Relaxed structures: P4/mmm Sr2Nb5O9(001) on P63mc MoN(10-10)

2 cells of Sr2Nb5O9(001) on 1 of MoN(10-10), with [1-10] along [0001]; the film is strained by −2.1% and −3.7% in the plane and +1.8% along its normal. The learned potential PET-MAD placed the film on the substrate, for up to three pairs of terminations. DFT then relaxed up to 6 Å on each side of the interface, with the rest of the substrate held and the rest of the film rigid, and the same atoms of each slab alone.

The interface (24 Mo, 24 N, 10 Nb, 18 O and 4 Sr atoms), relaxed in r2SCAN+rVV10:
80
Lattice="5.6371 0 0 0 5.7333 0 0 0 40.32" pbc="T T F"
N 4.214 1.425 7.193
N 4.211 4.296 7.194
Mo 5.54 2.867 7.929
Mo 2.943 5.731 7.896
Mo 2.887 2.859 7.98
Mo 5.578 5.729 7.98
N 1.404 1.426 8.41
N 1.407 4.297 8.407
N 4.276 2.859 9.51
N 4.151 5.726 9.497
Mo 0.027 1.347 10.232
Mo 0.027 4.372 10.23
Mo 2.785 1.515 10.291
Mo 2.787 4.21 10.293
N 1.301 2.862 11.103
N 1.45 5.728 11.104
N 4.258 1.433 11.92
N 4.256 4.3 11.92
Mo 2.828 2.867 12.642
Mo 2.793 0 12.776
Mo 5.612 0 12.776
Mo 0.01 2.867 12.909
N 1.456 1.432 13.602
N 1.456 4.301 13.602
N 4.275 0 14.429
N 4.097 2.867 14.431
Mo 0.01 1.549 15.191
Mo 0.01 4.184 15.191
Mo 2.828 1.318 15.325
Mo 2.828 4.416 15.325
N 1.276 0.002 16.064
N 1.452 2.871 16.115
N 4.242 1.453 16.912
N 4.309 4.315 16.899
Mo 2.814 5.683 17.602
Mo 5.631 0.057 17.831
Mo 5.629 2.84 17.774
Mo 2.821 2.965 17.768
N 1.522 1.445 18.539
N 1.437 4.333 18.548
N 4.145 0.016 19.355
N 4.151 2.879 19.601
Mo 5.601 1.417 20.034
Mo 5.588 4.343 20.033
Mo 2.707 1.309 20.31
Mo 2.708 4.428 20.281
N 1.345 2.88 20.947
N 1.159 0.013 21.079
Nb 5.234 5.732 22.617
Nb 2.342 2.866 22.71
O 3.74 1.405 23.218
O 3.743 4.313 23.223
O 0.91 1.452 23.282
O 0.908 4.281 23.281
Nb 3.744 1.423 25.226
Nb 3.743 4.3 25.23
O 2.33 5.729 25.243
Nb 0.922 1.431 25.268
O 5.146 2.862 25.254
Nb 0.92 4.296 25.267
Nb 2.333 2.862 27.271
Nb 5.149 5.729 27.273
O 3.741 1.428 27.448
O 0.922 1.429 27.482
O 0.924 4.296 27.481
O 3.741 4.296 27.451
Sr 2.338 0.004 29.229
Sr 5.157 2.87 29.229
O 2.328 2.853 29.431
O 5.147 5.72 29.431
O 0.923 1.428 31.419
O 3.746 1.43 31.418
Nb 2.335 2.863 31.407
O 0.927 4.297 31.418
O 3.741 4.294 31.419
Nb 5.154 5.73 31.407
Sr 2.342 0.006 33.152
Sr 5.16 2.873 33.152
O 2.324 2.844 33.404
O 5.142 5.711 33.404

The strained slab of P4/mmm Sr2Nb5O9(001) alone (10 Nb, 18 O and 4 Sr atoms), relaxed in r2SCAN+rVV10:
32
Lattice="5.6371 0 0 0 5.7333 0 0 0 24" pbc="T T F"
O 0.453 1.442 6.888
O 3.271 1.443 6.889
O 0.453 4.309 6.889
O 3.271 4.308 6.888
Nb 4.68 0.01 6.981
Nb 1.862 2.877 6.981
Nb 0.452 1.442 8.964
Nb 3.27 1.443 8.965
Nb 0.451 4.31 8.965
Nb 3.27 4.309 8.964
O 1.861 0.009 9.106
O 4.68 2.876 9.106
Nb 4.68 0.008 11.043
Nb 1.861 2.875 11.043
O 0.452 1.441 11.169
O 3.272 1.442 11.169
O 0.453 4.309 11.169
O 3.271 4.308 11.169
Sr 1.866 0.015 12.95
Sr 4.684 2.882 12.95
O 1.855 2.865 13.152
O 4.674 5.732 13.152
Nb 4.681 0.008 15.128
O 0.45 1.44 15.14
O 3.273 1.442 15.139
Nb 1.862 2.875 15.128
O 0.455 4.309 15.139
O 3.268 4.306 15.14
Sr 1.869 0.018 16.873
Sr 4.688 2.885 16.873
O 1.851 2.856 17.126
O 4.67 5.723 17.126

The interface (24 Mo, 24 N, 10 Nb, 18 O and 4 Sr atoms), relaxed in r2SCAN+rVV10:
80
Lattice="5.6371 0 0 0 5.7333 0 0 0 40.32" pbc="T T F"
N 4.26 2.861 7.2
N 4.222 5.728 7.189
Mo 5.546 1.385 7.941
Mo 5.545 4.346 7.94
Mo 2.896 1.468 7.954
Mo 2.896 4.26 7.953
N 1.39 2.864 8.417
N 1.437 5.729 8.422
N 4.235 1.429 9.504
N 4.244 4.292 9.503
Mo 0.046 0.001 10.235
Mo 2.782 2.87 10.201
Mo 2.799 5.723 10.238
Mo 0.021 2.856 10.317
N 1.449 1.425 11.107
N 1.438 4.301 11.108
N 4.111 2.866 11.93
N 4.286 5.732 11.918
Mo 0.01 1.549 12.713
Mo 0.01 4.184 12.713
Mo 2.828 1.318 12.846
Mo 2.828 4.416 12.846
N 1.278 0 13.607
N 1.456 2.867 13.608
N 4.275 1.435 14.435
N 4.275 4.299 14.435
Mo 2.828 0 15.128
Mo 2.793 2.867 15.262
Mo 5.612 2.867 15.262
Mo 0.01 0 15.396
N 1.454 1.435 16.112
N 1.462 4.293 16.079
N 4.255 2.858 16.915
N 4.104 5.729 16.907
Mo 0.008 4.4 17.646
Mo 5.633 1.31 17.72
Mo 2.836 1.501 17.835
Mo 2.837 4.213 17.808
N 1.421 5.716 18.534
N 1.266 2.864 18.558
N 4.282 4.296 19.376
N 4.321 1.439 19.562
Mo 2.848 2.897 20.052
Mo 2.861 5.723 20.05
Mo 0.098 5.615 20.233
Mo 0.097 3.029 20.342
N 1.443 1.436 20.966
N 1.661 4.313 21.089
Nb 3.202 4.348 22.642
Nb 0.442 1.486 22.725
O 4.696 2.966 23.247
O 1.883 0.067 23.297
O 4.684 0.061 23.263
O 1.879 2.892 23.302
Nb 1.88 0.057 25.281
Nb 4.693 0.064 25.272
O 3.285 1.497 25.276
Nb 1.87 2.925 25.293
Nb 4.684 2.939 25.254
O 0.465 4.364 25.269
Nb 0.463 1.496 27.298
Nb 3.282 4.362 27.3
O 1.873 0.063 27.502
O 4.69 0.062 27.485
O 1.874 2.928 27.504
O 4.694 2.933 27.477
Sr 3.286 1.504 29.255
Sr 0.467 4.371 29.255
O 0.457 1.487 29.457
O 3.276 4.354 29.457
O 1.875 0.064 31.444
O 4.688 0.061 31.445
Nb 0.464 1.497 31.433
O 1.87 2.928 31.445
O 4.694 2.931 31.444
Nb 3.282 4.363 31.433
Sr 3.289 1.507 33.178
Sr 0.471 4.373 33.178
O 0.453 1.478 33.43
O 3.271 4.345 33.43

The interface (24 Mo, 24 N, 10 Nb, 18 O and 4 Sr atoms), relaxed in r2SCAN+rVV10:
80
Lattice="5.6371 0 0 0 5.7333 0 0 0 40.32" pbc="T T F"
N 4.26 2.861 7.307
N 4.222 5.728 7.296
Mo 5.546 1.385 8.048
Mo 5.545 4.346 8.047
Mo 2.896 1.468 8.061
Mo 2.896 4.26 8.06
N 1.39 2.864 8.524
N 1.437 5.729 8.529
N 4.235 1.429 9.611
N 4.244 4.292 9.61
Mo 0.046 0.001 10.342
Mo 2.782 2.87 10.308
Mo 2.799 5.723 10.345
Mo 0.021 2.856 10.424
N 1.449 1.425 11.214
N 1.438 4.301 11.215
N 4.111 2.866 12.037
N 4.286 5.732 12.024
Mo 0.01 1.549 12.819
Mo 0.01 4.184 12.819
Mo 2.828 1.318 12.953
Mo 2.828 4.416 12.953
N 1.278 0 13.714
N 1.456 2.867 13.715
N 4.275 1.435 14.542
N 4.275 4.299 14.542
Mo 2.828 0 15.235
Mo 2.793 2.867 15.369
Mo 5.612 2.867 15.369
Mo 0.01 0 15.503
N 1.437 1.431 16.207
N 1.44 4.296 16.208
N 4.091 0.004 17.029
N 4.322 2.87 17.03
Mo 0.004 1.329 17.805
Mo 2.818 1.579 17.84
Mo 2.816 4.164 17.85
Mo 0 4.408 17.798
N 1.581 0.027 18.678
N 1.238 2.892 18.685
N 4.191 1.384 19.571
N 4.273 4.242 19.575
Mo 2.821 2.819 20.09
Mo 5.619 5.683 20.059
Mo 2.716 0.189 20.754
Mo 0.075 3.052 20.775
N 1.503 4.384 21.148
N 1.294 1.519 21.157
O 3.08 0.24 22.945
O 5.359 3.109 22.947
Sr 0.017 0.22 23.097
Sr 2.791 3.091 23.11
O 1.425 1.685 24.809
O 1.378 4.552 24.811
Nb 2.832 0.224 24.902
Nb 5.61 3.091 24.905
O 4.253 1.627 25.071
O 4.187 4.493 25.073
O 2.707 0.231 26.884
O 0.096 3.096 26.885
Sr 0.002 0.218 27.054
Sr 2.804 3.084 27.056
O 1.403 1.657 28.867
O 4.221 1.656 28.868
O 1.402 4.523 28.868
O 4.221 4.523 28.867
Nb 2.812 0.223 28.994
Nb 5.631 3.09 28.994
O 5.63 0.222 30.901
O 2.812 3.089 30.901
Nb 1.406 1.653 31.07
Nb 4.222 1.659 31.072
Nb 1.403 4.525 31.072
Nb 4.224 4.519 31.07
Nb 2.813 0.23 33.053
Nb 5.632 3.096 33.053
O 1.402 1.66 33.163
O 4.22 1.661 33.163
O 1.402 4.528 33.163
O 4.221 4.527 33.163

The strained slab of P4/mmm Sr2Nb5O9(001) alone (10 Nb, 18 O and 4 Sr atoms), relaxed in r2SCAN+rVV10:
32
Lattice="5.6371 0 0 0 5.7333 0 0 0 24" pbc="T T F"
O 2.975 0.372 6.9
O 5.517 2.793 6.9
Sr 5.602 0.251 7.086
Sr 2.906 2.911 7.087
O 1.454 4.425 8.666
O 4.274 4.474 8.805
Nb 2.836 0.144 8.866
O 1.403 1.556 8.897
Nb 0.025 3.021 8.866
O 4.221 1.609 9.041
O 2.789 0.057 10.836
O 0.075 3.106 10.836
Sr 0.018 0.15 11.059
Sr 2.844 3.017 11.061
O 1.431 1.583 12.826
O 4.249 1.582 12.827
O 1.431 4.449 12.827
O 4.25 4.449 12.826
Nb 2.841 0.149 12.953
Nb 0.022 3.016 12.953
O 0.022 0.148 14.86
O 2.84 3.015 14.86
Nb 1.435 1.579 15.029
Nb 4.25 1.585 15.031
Nb 4.253 4.445 15.029
Nb 1.432 4.451 15.031
Nb 2.842 0.156 17.012
Nb 0.023 3.022 17.012
O 1.431 1.586 17.122
O 4.249 1.587 17.122
O 1.43 4.454 17.122
O 4.25 4.453 17.122
